Computed properties of TaMn2AlB4 (Pmmm)

This crystal was derived from CrMn2AlB4 (Pmmm; itself a constructed crystal) by replacing Cr by Ta.

How was it computed?
Structure relaxed by r2SCAN in our DFT code. Also run on that structure: PBEsol+SOC (VASP). Relaxed separately: PBEsol (our DFT code).

Computing times, on virtual CPUs of a shared AMD EPYC server
Method | k-points | One run
r2SCAN (our DFT code) | 14×13×5 | 2.2 min on 1 CPU
PBEsol (our DFT code) | 14×13×5 | 69 s on 1 CPU
PBEsol+SOC (VASP) | 14×13×5 | not given
rSCAN (VASP) | 14×13×5 | not given
OFR2 (VASP) | 14×13×5 | not given
PBEsol+DMFT (w2dynamics) | 12×12×4 | not given
One run is the wall time to compute the 8-atom cell from scratch, at fixed geometry with those k-points, plus any analysis of its bands, orbitals and charges, which differs between methods. DMFT's k-points and times are for primitive cells, which can have fewer atoms, and one run covers its bands and all the iterations of its loop.

r2SCAN tends to overstate a metal's moments. The formation energy's elemental references include antiferromagnetic fcc Mn. The density of states is a broadened average over interpolated bands, and can be 20% or more from the value at the Fermi level itself. The spins were started parallel, and another order may lie lower.

Where are the atoms?
The crystal is orthorhombic (Pmmm). Its primitive cell in JSON:
{"lattice_angstrom": [[3.1586, 0.0, 0.0], [0.0, 3.0087, 0.0], [0.0, 0.0, 8.0804]], "species": ["B", "B", "B", "B", "Al", "Ta", "Mn", "Mn"], "fractional": [[0.5, 0.0, 0.2278], [0.5, 0.0, 0.7722], [0.5, 0.5, 0.1153], [0.5, 0.5, 0.8847], [0.5, 0.0, 0.5], [0.0, 0.0, 0.0], [0.0, 0.5, 0.3035], [0.0, 0.5, 0.6965]]}

What does the calculation predict?
Property | r2SCAN | PBEsol | PBEsol+SOC
Formation energy (eV/atom) | −0.502 | −0.560 | n/a
Spin moment per atom (μB) | 0.57 | 0.22 | 0.27
Volume per atom (Å³) | 9.60 | 9.18 | n/a
Bulk modulus (GPa) | 207 | 229 | n/a
Density of states at E_F (states/eV per atom) | 0.44 | 0.53 | 0.54
Shear modulus (GPa) | 140 | 169 | n/a

It has no band gap in r2SCAN, and the states at the Fermi level are mainly Mn d. Dynamical mean-field theory (PBEsol+DMFT in w2dynamics; U = 6 eV and J = 0.76 eV on Mn d) describes the paramagnet at 600 K. Such results depend on U and J. The paramagnet is a metal whose quasiparticles are damped, so its mass enhancement is rough. It has a mass enhancement of 2.8 and unscreened d moments of up to 1.2 μB.

What is known of its stability?
At 0 K, PBEsol finds no imaginary vibration at the zone centre.